Relaxed point defects in Cu2SiZnTe2Se2 (C2)

Each is one defect in a periodic cell, named by the atoms that it adds and removes. Nearby atoms may have rearranged, and its site needn't be the most stable one. Unless it was free, the lattice is the bulk crystal's, which may come from another functional.

Se in place of one Cu atom (Cu11Se13Si6Te12Zn6, charge +1), loosely relaxed in r2SCAN+rVV10:
48
Lattice="-8.1885 5.6592 -4.0627 -8.1885 -5.6592 -4.0627 -8.1766 0 8.101" pbc="T T T"
Cu -16.369 -0.009 -8.014
Te -10.25 1.194 -4.281
Te -10.202 -4.127 -4.145
Cu -12.415 -0.179 -4.129
Si -16.298 0.102 -4.087
Te -14.262 1.561 -4.098
Se -10.964 2.518 -2.157
Cu -14.322 -2.516 -2.057
Se -8.115 -1.289 -2.124
Se -16.297 -1.176 -2.121
Zn -6.18 3.159 -2.059
Zn -10.204 -2.606 -2.048
Cu -6.074 -2.552 -2.024
Zn -14.402 3.106 -2.037
Se -12.274 -1.269 -1.938
Se -4.087 -1.219 -1.922
Se -8.208 4.421 -1.862
Te -14.342 -4.084 -0.08
Te -18.396 1.546 -0.055
Cu -16.337 0.044 0.008
Si -12.327 -0.007 0.022
Cu -8.048 -0.05 -0.013
Si -20.439 0.063 -0.023
Si -4.109 0.152 -0.022
Te -10.161 1.375 0.028
Te -14.296 1.554 0.047
Te -6.14 1.603 0
Cu -12.25 -5.493 0.112
Te -10.161 -4.095 0.054
Se -20.418 -1.333 1.833
Se -16.32 4.45 1.942
Cu -18.354 -2.578 1.965
Zn -14.312 -2.642 2.042
Cu -10.273 -2.539 2.042
Se -12.294 -1.266 1.971
Se -4.376 -0.935 2.014
Cu -14.306 3.138 2.023
Zn -18.375 3.153 2.013
Zn -10.161 3.205 2.012
Se -16.342 -1.275 2.073
Se -8.274 -1.232 2.113
Se -12.274 4.435 2.083
Si -16.223 -0.024 4.033
Si -8.169 0.076 4.044
Te -14.295 1.549 3.988
Te -10.218 1.536 4.022
Te -14.308 -4.164 4.125
Cu -12.257 0.026 4.069

Se in place of one Zn atom (Cu12Se13Si6Te12Zn5, charge +2), loosely relaxed in r2SCAN+rVV10:
48
Lattice="-8.1885 5.6592 -4.0627 -8.1885 -5.6592 -4.0627 -8.1766 0 8.101" pbc="T T T"
Te -10.165 -4.28 -4.23
Si -16.344 0.021 -4.097
Te -14.365 1.571 -4.119
Cu -12.35 0.028 -4.034
Te -10.243 1.466 -3.998
Se -10.216 -2.613 -2.132
Cu -6.006 -2.561 -2.069
Se -16.441 -1.196 -2.117
Se -7.886 -1.15 -2.102
Zn -6.103 3.078 -2.059
Se -12.262 4.365 -2.118
Cu -14.491 -2.544 -2.009
Se -4.046 -1.216 -1.954
Zn -14.359 3.07 -1.986
Cu -10.231 3.078 -2.042
Se -8.21 4.371 -1.957
Se -12.598 -1.142 -1.933
Te -14.354 -4.137 -0.066
Te -18.411 1.542 -0.104
Te -10.249 1.488 -0.084
Cu -16.399 0.009 0.043
Cu -8.153 0.04 0.005
Si -4.143 0.002 0.026
Si -20.439 0.056 -0.028
Si -12.341 0.089 0.029
Te -10.27 -4.189 0.102
Te -14.381 1.539 0.099
Te -6.118 1.554 0.052
Se -12.268 -1.262 1.926
Se -20.423 -1.231 1.929
Se -16.365 4.392 1.916
Cu -18.42 -2.56 2.045
Zn -14.319 -2.601 2.02
Cu -10.221 -2.523 1.99
Zn -18.397 3.021 2.031
Zn -10.258 3.049 1.99
Cu -14.315 3.166 2.038
Se -16.386 -1.27 2.113
Se -8.208 -1.221 2.108
Se -12.297 4.426 2.087
Cu -12.251 0.007 4.012
Cu -4.127 0.003 4.036
Si -16.318 0.085 4.011
Te -14.275 1.533 3.958
Cu -16.277 5.587 4.029
Te -14.294 -4.159 4.091
Si -8.2 0.064 4.057
Te -10.237 1.539 4.104

Se in place of one Zn atom (Cu12Se13Si6Te12Zn5, charge +1, atomic moments summing to 0.8 μB), relaxed in r2SCAN+rVV10:
48
Lattice="-8.1885 5.6592 -4.0627 -8.1885 -5.6592 -4.0627 -8.1766 0 8.101" pbc="T T T"
Te -10.103 -4.396 -4.259
Te -14.361 1.584 -4.155
Si -16.303 0.007 -4.081
Cu -12.295 0.101 -4.067
Si -8.121 0.077 -4.029
Te -10.195 1.524 -4.019
Se -10.742 -3.1 -2.135
Cu -6.186 -2.504 -2.088
Se -16.399 -1.205 -2.101
Se -8.088 -1.148 -2.124
Cu -10.221 3.115 -2.052
Se -12.259 4.385 -2.143
Cu -14.394 -2.484 -1.962
Se -4.133 -1.277 -2.008
Zn -14.341 3.076 -2.021
Zn -6.058 3.051 -2.036
Se -12.557 -0.985 -1.909
Se -8.16 4.356 -1.941
Te -14.312 -4.13 -0.059
Te -18.392 1.545 -0.13
Te -10.238 1.554 -0.067
Si -4.112 -0.027 -0.047
Si -20.42 0.063 0.02
Cu -8.129 0.091 -0.045
Si -12.334 0.171 0.032
Cu -12.356 5.577 0.036
Te -10.273 -4.309 0.139
Cu -16.363 0.025 0.058
Te -14.386 1.61 0.108
Te -6.058 1.573 0.088
Cu -10.21 -2.506 1.943
Se -12.25 -1.221 1.915
Se -16.389 4.402 1.872
Zn -14.299 -2.566 2.024
Se -20.381 -1.236 1.97
Zn -18.438 3.038 1.991
Zn -10.241 3.074 2.016
Cu -18.373 -2.576 2.081
Se -16.366 -1.248 2.128
Se -8.192 -1.198 2.058
Cu -14.356 3.19 2.059
Se -12.307 4.395 2.171
Cu -12.241 0.022 4.021
Si -8.175 0.077 4.017
Te -14.266 1.55 3.954
Cu -16.176 5.524 4.024
Te -14.28 -4.146 4.093
Te -10.213 1.546 4.109

Te in place of one Cu atom (Cu11Se12Si6Te13Zn6, charge +3), loosely relaxed in r2SCAN+rVV10:
48
Lattice="-8.1885 5.6592 -4.0627 -8.1885 -5.6592 -4.0627 -8.1766 0 8.101" pbc="T T T"
Te -10.355 -4.092 -4.189
Te -14.318 1.549 -4.122
Te -10.244 1.542 -4.054
Cu -12.285 0.029 -4.006
Si -8.176 0.092 -4.049
Si -16.348 0.148 -3.748
Te -8.553 5.046 -3.617
Cu -10.111 3.27 -2.178
Cu -6.159 -2.587 -2.091
Se -8.133 -1.222 -2.14
Zn -14.348 3.11 -2.066
Se -12.231 4.389 -2.105
Cu -14.308 -2.504 -1.999
Zn -10.17 -2.532 -2
Se -12.275 -1.258 -1.966
Se -4.158 -1.255 -1.99
Zn -5.811 2.911 -2.004
Se -16.336 -1.225 -1.884
Se -8.033 4.035 -1.191
Te -18.464 1.575 -0.162
Te -14.314 -4.147 -0.097
Si -20.426 0.024 -0.056
Cu -8.233 0.096 -0.108
Te -10.29 1.584 -0.149
Te -10.249 -4.173 0.002
Si -4.16 -0.045 -0.001
Si -12.311 0.072 -0.032
Te -14.35 1.545 0.005
Cu -12.298 5.649 -0.007
Cu -16.408 0.084 0.128
Te -6.102 1.498 0.112
Se -16.357 4.337 1.619
Cu -18.346 -2.528 1.897
Cu -10.227 -2.513 1.915
Se -12.26 -1.229 1.91
Se -8.221 -1.198 1.949
Zn -18.462 3.068 1.921
Cu -14.291 3.176 1.914
Zn -14.314 -2.573 1.958
Se -20.326 -1.193 1.961
Zn -10.196 3.09 1.993
Se -16.368 -1.226 2.128
Se -12.267 4.396 2.082
Si -8.194 0.098 3.865
Te -14.341 1.614 3.907
Cu -12.342 0.031 4.004
Te -10.262 1.501 4.026
Te -14.287 -4.161 4.052

Te in place of one Cu atom (Cu11Se12Si6Te13Zn6, charge +1), loosely relaxed in r2SCAN+rVV10:
48
Lattice="-8.1885 5.6592 -4.0627 -8.1885 -5.6592 -4.0627 -8.1766 0 8.101" pbc="T T T"
Te -10.473 -3.946 -4.063
Cu -12.229 -0.02 -4.025
Te -14.302 1.454 -4.045
Si -16.358 0 -3.873
Te -10.221 1.522 -3.922
Se -8.128 -1.241 -2.13
Se -12.269 4.386 -2.115
Zn -14.342 3.059 -2.028
Zn -6.228 3.133 -1.996
Cu -10.187 3.192 -1.986
Cu -14.307 -2.54 -1.937
Cu -6.131 -2.527 -1.853
Se -16.345 -1.273 -1.932
Se -12.249 -1.287 -1.921
Se -4.127 -1.196 -1.922
Zn -10.152 -2.56 -1.847
Se -8.212 4.506 -1.755
Cu -8.191 0.092 -0.121
Te -18.463 1.529 -0.053
Te -10.234 1.573 -0.059
Te -14.314 -4.206 -0.039
Si -20.424 -0.018 -0.023
Si -12.232 0.054 -0.023
Te -14.289 1.477 0.043
Cu -12.268 5.63 -0.01
Te -10.224 -4.198 0.124
Cu -16.386 0.039 0.104
Si -4.194 0.041 0.055
Te -6.168 1.589 0.089
Se -16.335 3.905 1.281
Se -20.475 -1.25 1.922
Se -12.228 -1.236 1.919
Se -8.201 -1.243 1.862
Cu -18.447 -2.494 1.968
Zn -14.288 -2.546 1.959
Cu -10.205 -2.545 2.025
Cu -14.197 3.037 2.037
Se -16.391 -1.273 2.128
Zn -18.573 2.97 2.085
Zn -10.195 3.019 2.086
Se -12.267 4.379 2.1
Si -8.182 0.005 3.818
Cu -12.31 0.026 4.012
Si -16.359 0.063 4.036
Te -14.338 1.548 4.033
Te -10.226 1.456 4.139
Te -14.129 -3.994 4.163
Te -8.192 0.146 7.286

Te in place of one Cu atom (Cu11Se12Si6Te13Zn6, charge +2, atomic moments summing to 0.7 μB), loosely relaxed in r2SCAN+rVV10:
48
Lattice="-8.1885 5.6592 -4.0627 -8.1885 -5.6592 -4.0627 -8.1766 0 8.101" pbc="T T T"
Te -10.382 -4.067 -4.194
Si -8.172 0.083 -4.055
Te -14.316 1.536 -4.147
Te -10.249 1.509 -4.066
Cu -12.291 0.005 -4.015
Si -16.336 0.119 -3.755
Te -8.692 5.046 -3.567
Cu -10.18 3.28 -2.206
Cu -6.127 -2.577 -2.101
Se -8.125 -1.234 -2.144
Zn -14.373 3.083 -2.08
Se -12.281 4.396 -2.111
Cu -14.319 -2.524 -2.016
Zn -10.176 -2.526 -2.001
Se -12.286 -1.264 -1.956
Se -4.133 -1.255 -1.986
Zn -5.856 2.967 -2.027
Se -16.326 -1.225 -1.87
Se -8.07 3.981 -1.154
Te -18.399 1.564 -0.156
Te -10.298 1.58 -0.164
Te -14.309 -4.139 -0.095
Si -20.414 0.081 -0.066
Cu -8.241 0.091 -0.109
Te -10.23 -4.179 -0.001
Si -4.172 -0.026 -0.011
Si -12.305 0.071 -0.03
Te -14.339 1.551 0.015
Te -6.121 1.504 0.081
Cu -16.374 0.071 0.152
Se -16.342 4.364 1.662
Cu -18.342 -2.506 1.878
Cu -10.223 -2.525 1.921
Se -20.337 -1.188 1.928
Se -12.241 -1.219 1.908
Zn -18.433 3.061 1.927
Cu -14.28 3.191 1.923
Zn -14.266 -2.578 1.983
Se -8.223 -1.197 1.957
Zn -10.186 3.079 1.981
Se -16.339 -1.248 2.139
Se -12.247 4.41 2.087
Si -8.184 0.094 3.882
Te -14.338 1.611 3.913
Te -14.271 -4.148 4.037
Cu -12.331 0.038 4.015
Te -10.249 1.503 4.029
Cu -4.105 -0.004 4.058

Te in place of one Zn atom (Cu12Se12Si6Te13Zn5, charge +1, atomic moments summing to 0.7 μB), relaxed in r2SCAN+rVV10:
48
Lattice="-8.1885 5.6592 -4.0627 -8.1885 -5.6592 -4.0627 -8.1766 0 8.101" pbc="T T T"
Te -10.173 -4.288 -4.219
Te -14.281 1.459 -4.112
Cu -12.097 -0.057 -3.994
Si -16.378 0.023 -4.032
Te -10.131 1.566 -4.022
Cu -8.127 5.551 -3.96
Te -10.575 -1.908 -2.546
Se -7.901 -1.165 -2.165
Se -16.501 -1.244 -2.075
Se -12.257 4.341 -2.113
Cu -14.646 -2.689 -1.959
Cu -6.029 -2.63 -2.023
Zn -14.325 3.004 -2.031
Cu -10.227 3.081 -1.987
Zn -6.062 3.073 -2
Se -4.097 -1.241 -1.937
Se -8.18 4.319 -1.877
Se -12.989 -0.982 -1.79
Cu -12.17 -5.635 -0.07
Te -10.149 -4.114 -0.122
Te -10.279 1.391 -0.1
Te -18.422 1.542 -0.143
Te -14.29 -4.204 -0.025
Si -20.418 0.027 -0.039
Cu -16.4 0.015 0.047
Cu -8.141 -0.01 0.034
Si -4.109 -0.006 0.039
Te -6.112 1.521 0.078
Si -12.445 0.117 0.175
Te -14.439 1.633 0.171
Cu -10.207 -2.605 1.883
Se -20.357 -1.269 1.912
Zn -10.293 3.011 1.934
Cu -18.351 -2.619 1.966
Zn -14.316 -2.638 2.048
Se -12.258 -1.306 1.999
Zn -18.423 3.043 1.953
Se -16.41 4.435 1.957
Se -16.355 -1.267 2.112
Se -8.188 -1.289 2.117
Cu -14.34 3.264 2.087
Se -12.278 4.444 2.055
Si -8.164 0.034 4.047
Si -16.219 0.126 3.993
Te -10.198 1.501 4.04
Te -14.199 1.596 3.97
Te -14.3 -4.213 4.114
Cu -12.233 -0.016 4.056

Cu in place of one Se atom (Cu13Se11Si6Te12Zn6, charge -1), loosely relaxed in r2SCAN+rVV10:
48
Lattice="-8.1885 5.6592 -4.0627 -8.1885 -5.6592 -4.0627 -8.1766 0 8.101" pbc="T T T"
Te -10.1 1.716 -4.26
Te -10.363 -4.286 -4.113
Si -16.306 0.063 -4.083
Cu -12.084 0.128 -4.106
Te -14.236 1.544 -4.081
Si -8.207 0.106 -4.039
Cu -20.422 0.036 -3.947
Zn -10.232 -2.657 -2.109
Se -16.349 -1.208 -2.123
Se -8.211 -1.21 -2.088
Cu -10.244 3.079 -2.145
Cu -6.392 -2.664 -2.032
Cu -14.299 -2.447 -1.963
Se -12.247 -1.201 -2.049
Cu -4.442 -1.042 -1.961
Zn -6.107 3.01 -1.964
Zn -14.285 3.055 -1.94
Se -12.263 4.409 -1.93
Se -8.169 4.391 -1.949
Si -12.243 0.042 -0.085
Te -10.234 1.544 -0.126
Te -14.261 -4.086 -0.032
Te -10.164 -4.129 0.042
Si -20.443 0.014 0.002
Te -18.379 1.412 -0.034
Cu -16.318 -0.072 0.083
Si -4.297 -0.148 0.068
Cu -8.194 0.048 0.057
Te -14.313 1.462 0.109
Te -6.182 1.581 0.183
Se -12.192 -1.289 1.815
Se -16.44 4.335 1.862
Se -20.424 -1.263 1.953
Zn -10.203 3.081 1.971
Cu -18.427 -2.626 2.077
Zn -14.286 -2.559 2.061
Cu -10.159 -2.611 2.088
Se -8.167 -1.25 2.137
Cu -14.349 3.028 2.149
Se -12.324 4.36 2.145
Se -16.397 -1.309 2.181
Cu -12.057 -0.205 3.999
Te -14.318 -4.181 4.087
Si -8.101 0.08 4.074
Te -14.172 1.355 4.088
Te -10.172 1.545 4.065
Zn -10.675 -1.894 5.122
Cu -8.209 -0.02 8.044

Cu in place of one Se atom (Cu13Se11Si6Te12Zn6, charge -3), loosely relaxed in r2SCAN+rVV10:
48
Lattice="-8.1885 5.6592 -4.0627 -8.1885 -5.6592 -4.0627 -8.1766 0 8.101" pbc="T T T"
Te -14.03 2.189 -4.514
Te -10.188 1.758 -4.203
Si -8.291 0.162 -4.058
Cu -12.293 0.278 -4.134
Te -10.184 -4.135 -3.969
Cu -8.326 5.43 -4.044
Si -15.951 0.055 -3.878
Cu -20.341 0.153 -3.758
Cu -6.006 -2.201 -2.908
Se -8.146 -1.18 -2.178
Se -12.352 -1.19 -2.101
Zn -14.107 3.121 -2.127
Cu -14.374 -2.556 -1.97
Se -16.526 -1.478 -1.976
Zn -6.146 2.973 -1.956
Cu -10.209 3.061 -2.007
Zn -10.221 -2.539 -1.943
Se -8.149 4.331 -1.875
Se -12.133 4.514 -1.719
Cu -4.393 -1.506 -1.389
Si -12.308 -0.004 -0.097
Te -18.431 1.4 -0.066
Te -10.234 1.428 -0.061
Te -14.361 1.469 -0.067
Te -14.303 -4.109 0.038
Cu -16.366 -0.134 -0.002
Si -20.472 -0.036 0.005
Cu -8.114 0.006 0.033
Te -10.02 -4.116 0.096
Si -3.947 -0.111 0.233
Te -6.031 1.462 0.16
Se -12.255 -1.257 1.851
Se -16.495 4.233 1.886
Se -20.453 -1.267 1.997
Cu -14.376 2.959 2.029
Cu -18.465 -2.654 2.077
Cu -10.178 -2.551 2.084
Zn -14.341 -2.534 2.144
Se -16.451 -1.257 2.149
Se -8.128 -1.253 2.187
Zn -10.309 2.834 2.158
Se -12.334 4.283 2.171
Te -14.428 -4.392 4.004
Te -14.231 1.377 4.032
Si -8.139 0.027 4.132
Te -10.352 1.285 4.236
Cu -12.411 -0.443 4.492
Zn -10.755 -2.029 5.296

Cu in place of one Te atom (Cu13Se12Si6Te11Zn6, charge -1), relaxed in r2SCAN+rVV10:
48
Lattice="-8.1885 5.6592 -4.0627 -8.1885 -5.6592 -4.0627 -8.1766 0 8.101" pbc="T T T"
Te -14.355 1.612 -4.51
Te -10.089 -4.17 -4.15
Cu -12.343 0.028 -4.172
Si -16.341 0.051 -4.152
Si -8.293 0.121 -4.112
Te -10.316 1.588 -4.061
Cu -6.183 -2.379 -2.603
Zn -14.266 3.024 -2.256
Se -16.297 -1.261 -2.206
Se -8.229 -1.162 -2.153
Zn -10.232 -2.597 -2.063
Se -12.305 -1.247 -2.055
Cu -10.214 3.14 -2.06
Se -12.247 4.435 -2.115
Se -4.113 -1.247 -1.975
Zn -6.033 2.98 -1.974
Se -8.118 4.344 -1.986
Cu -14.276 -2.646 -1.834
Cu -16.463 0.036 -0.084
Si -12.269 0.031 -0.09
Te -18.637 1.419 -0.117
Te -14.34 1.48 -0.132
Te -10.225 1.52 -0.106
Cu -12.379 -5.606 0.009
Te -10.236 -4.185 0.009
Si -20.782 -0.107 -0.036
Cu -8.164 0.027 0.002
Si -4.009 0.043 -0.013
Te -6.072 1.49 0.149
Te -14.369 -4.04 0.291
Se -12.229 -1.325 1.792
Se -20.349 -1.377 1.923
Zn -18.411 3.033 1.879
Cu -14.27 3.014 1.888
Se -16.304 4.34 1.857
Cu -18.303 -2.62 1.951
Cu -10.174 -2.609 2.022
Zn -10.183 3.05 2
Se -12.264 4.31 2.034
Se -8.154 -1.288 2.072
Se -16.384 -1.179 2.072
Zn -14.291 -2.274 3.01
Cu -12.337 -0.069 3.905
Te -14.354 1.517 3.943
Si -8.096 0.057 4.011
Te -10.219 1.436 4.041
Cu -16.32 5.48 3.991
Cu -14.275 -4.342 4.186

Cu in place of one Te atom (Cu13Se12Si6Te11Zn6, charge -3), loosely relaxed in r2SCAN+rVV10:
48
Lattice="-8.1885 5.6592 -4.0627 -8.1885 -5.6592 -4.0627 -8.1766 0 8.101" pbc="T T T"
Te -14.274 1.546 -4.374
Cu -12.213 -0.028 -4.166
Te -9.914 -4.447 -4.067
Si -16.34 0.061 -4.08
Te -10.264 1.654 -4.026
Cu -6.254 -2.518 -2.319
Zn -10.23 -2.66 -2.176
Se -8.235 -1.173 -2.17
Zn -14.295 3.065 -2.164
Se -12.25 -1.273 -2.087
Se -16.316 -1.171 -2.107
Cu -10.079 3.385 -2.129
Se -12.284 4.482 -2.093
Se -7.966 4.595 -2.039
Cu -14.286 -2.56 -1.911
Se -4.201 -1.216 -1.931
Zn -6.014 3.059 -1.909
Te -10.173 1.749 -0.196
Cu -8.302 0.052 -0.065
Te -14.266 1.485 -0.1
Te -10.23 -4.134 0.039
Si -4.07 0.145 0.02
Te -18.565 1.396 -0.001
Cu -12.375 -5.587 0.055
Si -12.123 -0.085 0.09
Cu -16.38 0.093 0.102
Te -6.21 1.5 0.147
Te -14.45 -4.08 0.191
Si -20.781 -0.023 0.225
Cu -22.872 0.842 0.672
Se -16.338 4.404 1.725
Se -8.298 -1.352 1.924
Zn -18.474 3.123 1.908
Cu -14.264 3.083 1.867
Se -20.195 -1.507 2.015
Zn -10.238 3.144 1.973
Cu -18.118 -2.822 2.096
Cu -10.411 -2.618 2.124
Se -12.557 -1.561 2.192
Se -16.302 -1.223 2.161
Se -12.316 4.444 2.157
Cu -15.848 -4.582 2.545
Zn -14.318 -2.86 3.305
Si -8.181 -0.015 3.837
Cu -12.356 -0.006 4.015
Si -16.423 0.142 3.987
Te -10.243 1.461 4.001
Te -14.363 1.62 3.97

Cu in place of one Te atom (Cu13Se12Si6Te11Zn6, charge -2, atomic moments summing to 0.6 μB), loosely relaxed in r2SCAN+rVV10:
48
Lattice="-8.1885 5.6592 -4.0627 -8.1885 -5.6592 -4.0627 -8.1766 0 8.101" pbc="T T T"
Te -14.308 1.54 -4.427
Si -16.349 0.023 -4.067
Cu -12.255 -0.03 -4.127
Si -8.263 0.16 -4.081
Te -9.814 -4.426 -4.04
Te -10.292 1.63 -4.01
Cu -6.178 -2.449 -2.409
Zn -14.261 3.015 -2.221
Zn -10.178 -2.663 -2.137
Se -16.347 -1.223 -2.087
Se -8.217 -1.158 -2.146
Se -12.275 4.437 -2.066
Se -12.269 -1.292 -2.015
Cu -10.161 3.22 -2.021
Cu -14.319 -2.577 -1.878
Se -4.15 -1.197 -1.925
Zn -6.026 3.044 -1.878
Se -8.072 4.434 -1.92
Te -14.341 1.496 -0.084
Te -10.266 1.552 -0.073
Te -10.234 -4.165 0.042
Si -12.286 -0.02 -0.009
Cu -8.25 0.027 -0.026
Cu -16.472 0.103 0.007
Te -18.637 1.45 -0.017
Cu -12.36 -5.63 0.071
Si -4.008 0.136 0.055
Te -14.415 -4.1 0.194
Si -20.786 -0.064 0.199
Te -6.174 1.487 0.182
Cu -22.744 1.039 0.466
Se -16.315 4.407 1.769
Se -12.389 -1.37 1.917
Zn -18.445 3.122 1.937
Cu -14.277 3.069 1.915
Se -20.21 -1.497 2.038
Se -8.226 -1.37 1.958
Zn -10.252 3.087 2.035
Cu -18.101 -2.818 2.114
Cu -10.325 -2.605 2.073
Se -16.339 -1.151 2.131
Se -12.299 4.397 2.16
Cu -15.853 -4.452 2.431
Zn -14.425 -2.557 3.218
Si -8.152 -0.033 3.873
Cu -12.374 -0.03 3.967
Te -10.225 1.429 4.047
Te -14.363 1.6 3.999

Cu in place of one Te atom (Cu13Se12Si6Te11Zn6, charge -4, atomic moments summing to 0.5 μB), loosely relaxed in r2SCAN+rVV10:
48
Lattice="-8.1885 5.6592 -4.0627 -8.1885 -5.6592 -4.0627 -8.1766 0 8.101" pbc="T T T"
Se -16.046 -0.978 -6.201
Te -14.278 1.584 -4.247
Te -9.857 -4.455 -4.11
Cu -12.228 -0.002 -4.115
Si -16.319 0.057 -4.079
Si -8.254 0.126 -4.078
Te -10.253 1.667 -4.022
Cu -6.256 -2.611 -2.269
Zn -10.232 -2.681 -2.204
Cu -9.999 3.491 -2.194
Se -12.239 -1.282 -2.059
Se -8.244 -1.181 -2.131
Se -16.307 -1.134 -2.058
Zn -14.324 3.049 -2.079
Se -12.286 4.473 -2.115
Cu -14.292 -2.549 -1.921
Se -4.231 -1.217 -1.925
Zn -5.998 3.067 -1.928
Te -10.139 1.869 -0.255
Cu -8.339 0.092 -0.067
Cu -12.362 -5.607 0.038
Te -10.226 -4.142 0.021
Si -4.065 0.176 0.018
Te -18.561 1.376 -0.004
Te -14.214 1.464 -0.033
Te -14.462 -4.121 0.133
Te -6.226 1.518 0.127
Si -12.027 -0.092 0.155
Si -20.827 0.012 0.198
Cu -16.353 0.103 0.182
Cu -22.939 0.796 0.621
Se -16.373 4.374 1.675
Se -8.332 -1.343 1.902
Zn -18.521 3.112 1.893
Cu -14.28 3.089 1.912
Zn -10.214 3.175 1.944
Se -20.207 -1.452 2.021
Cu -18.164 -2.815 2.07
Cu -10.414 -2.647 2.117
Se -12.595 -1.662 2.192
Se -16.306 -1.249 2.206
Se -12.316 4.442 2.15
Cu -15.792 -4.61 2.455
Zn -14.348 -2.871 3.399
Si -8.216 -0.018 3.809
Cu -12.364 -0.068 3.98
Te -10.276 1.461 3.965
Te -14.357 1.586 3.983

Cu in place of one Si atom (Cu13Se12Si5Te12Zn6, charge -3), loosely relaxed in r2SCAN+rVV10:
48
Lattice="-8.1885 5.6592 -4.0627 -8.1885 -5.6592 -4.0627 -8.1766 0 8.101" pbc="T T T"
Te -10.25 -4.097 -4.133
Si -16.374 0.033 -4.094
Te -14.305 1.447 -4.101
Cu -12.204 0.043 -4.026
Te -10.197 1.529 -3.99
Se -16.346 -1.268 -2.149
Zn -14.327 3.042 -2.05
Cu -10.265 3.125 -2.071
Zn -6.063 3.062 -2.149
Se -12.298 4.427 -2.148
Cu -14.291 -2.55 -2.042
Zn -10.097 -2.551 -1.987
Cu -6.176 -2.569 -1.951
Se -8.135 -1.257 -2.04
Se -4.164 -1.217 -1.966
Se -8.205 4.397 -1.96
Se -12.259 -1.264 -1.936
Te -14.31 -4.179 -0.096
Te -10.233 1.536 -0.08
Te -18.405 1.559 -0.054
Te -10.241 -4.183 0.042
Cu -16.378 -0.03 -0.03
Cu -8.179 -0.021 0.001
Si -20.44 0.076 -0.012
Si -12.276 0.053 -0.01
Si -4.111 0.082 -0.027
Te -6.148 1.558 0.018
Cu -12.277 5.637 -0.018
Te -14.33 1.519 0.054
Cu -18.374 -2.579 1.925
Zn -14.437 -2.57 1.95
Se -12.29 -1.283 1.901
Se -20.382 -1.218 1.925
Se -16.359 4.386 1.928
Cu -10.239 -2.556 2.006
Se -16.405 -1.283 1.981
Zn -10.221 3.046 2.033
Se -8.202 -1.256 2.106
Zn -18.486 3.053 2.132
Cu -14.294 3.124 2.057
Se -12.262 4.425 2.104
Cu -16.368 -5.623 4.035
Cu -16.368 -0.021 4.018
Cu -12.362 0.038 3.998
Te -14.362 1.535 3.97
Te -14.303 -4.111 4.091
Si -8.183 0.035 4.062
Te -10.264 1.435 4.061

Cu in place of one Si atom (Cu13Se12Si5Te12Zn6, charge -2, atomic moments summing to 0.8 μB), loosely relaxed in r2SCAN+rVV10:
48
Lattice="-8.1885 5.6592 -4.0627 -8.1885 -5.6592 -4.0627 -8.1766 0 8.101" pbc="T T T"
Cu -8.192 -5.622 -4.063
Te -10.246 -4.098 -4.13
Si -16.362 0.031 -4.088
Te -14.298 1.471 -4.113
Cu -12.193 0.052 -4.046
Te -10.163 1.517 -3.98
Se -16.338 -1.27 -2.148
Cu -10.252 3.122 -2.056
Zn -6.057 3.062 -2.129
Se -12.282 4.403 -2.146
Cu -14.295 -2.558 -2.044
Zn -10.124 -2.563 -1.98
Cu -6.173 -2.548 -1.967
Se -8.159 -1.261 -2.019
Se -4.149 -1.231 -1.961
Zn -14.335 3.04 -2.045
Se -8.195 4.398 -1.959
Se -12.27 -1.262 -1.946
Te -14.316 -4.17 -0.091
Te -10.231 1.525 -0.077
Te -18.409 1.561 -0.056
Cu -16.385 -0.021 -0.042
Cu -8.182 -0.021 0.014
Si -20.447 0.083 -0.016
Si -12.287 0.056 -0.022
Si -4.1 0.081 -0.021
Te -6.145 1.542 0.021
Cu -12.275 5.64 -0.034
Te -10.233 -4.182 0.054
Te -14.335 1.523 0.055
Cu -18.39 -2.592 1.919
Se -12.304 -1.275 1.893
Se -20.388 -1.217 1.923
Se -16.349 4.394 1.93
Zn -14.445 -2.554 1.956
Cu -10.256 -2.546 2.014
Se -16.442 -1.276 1.967
Zn -10.222 3.063 2.022
Se -8.207 -1.261 2.112
Zn -18.456 3.049 2.118
Cu -14.293 3.127 2.059
Se -12.268 4.432 2.101
Cu -16.334 -0.064 4.026
Cu -12.361 0.019 4.006
Te -10.269 1.441 4.047
Te -14.369 1.542 3.975
Te -14.312 -4.105 4.085
Si -8.185 0.036 4.06

Zn in place of one Se atom (Cu12Se11Si6Te12Zn7, charge -2), loosely relaxed in r2SCAN+rVV10:
48
Lattice="-8.1885 5.6592 -4.0627 -8.1885 -5.6592 -4.0627 -8.1766 0 8.101" pbc="T T T"
Te -14.056 2.034 -4.419
Te -10.135 1.745 -4.218
Si -8.25 0.141 -4.059
Cu -12.207 0.24 -4.114
Te -10.2 -4.151 -3.993
Cu -8.296 5.464 -4.045
Si -16.012 0.027 -3.873
Cu -20.32 0.118 -3.783
Cu -6.346 -2.464 -2.539
Se -12.354 -1.184 -2.075
Se -8.249 -1.14 -2.12
Zn -14.15 3.138 -2.087
Zn -10.273 -2.572 -1.953
Cu -14.375 -2.519 -1.976
Se -16.519 -1.457 -1.972
Zn -6.135 2.995 -1.967
Cu -10.195 3.069 -2.048
Se -8.142 4.353 -1.877
Se -12.139 4.491 -1.763
Zn -4.426 -1.47 -1.54
Si -12.3 0.017 -0.078
Te -18.416 1.382 -0.063
Te -10.254 1.477 -0.066
Te -14.26 -4.128 -0.02
Cu -16.347 -0.136 0.02
Si -20.478 -0.025 0.017
Te -14.361 1.47 -0.043
Te -10.022 -4.124 0.097
Cu -8.159 0.036 0.084
Te -6.079 1.493 0.155
Si -4.015 -0.044 0.254
Se -12.241 -1.263 1.866
Se -16.447 4.257 1.883
Zn -14.322 -2.546 2.036
Se -20.444 -1.263 1.997
Cu -18.45 -2.637 2.076
Cu -10.184 -2.564 2.1
Cu -14.358 2.935 2.059
Zn -10.327 2.886 2.126
Se -16.43 -1.277 2.158
Se -8.14 -1.259 2.176
Se -12.356 4.299 2.179
Te -14.412 -4.335 3.948
Si -8.103 0.039 4.114
Te -14.193 1.347 4.061
Te -10.285 1.342 4.204
Cu -12.272 -0.394 4.385
Zn -10.622 -1.992 5.188
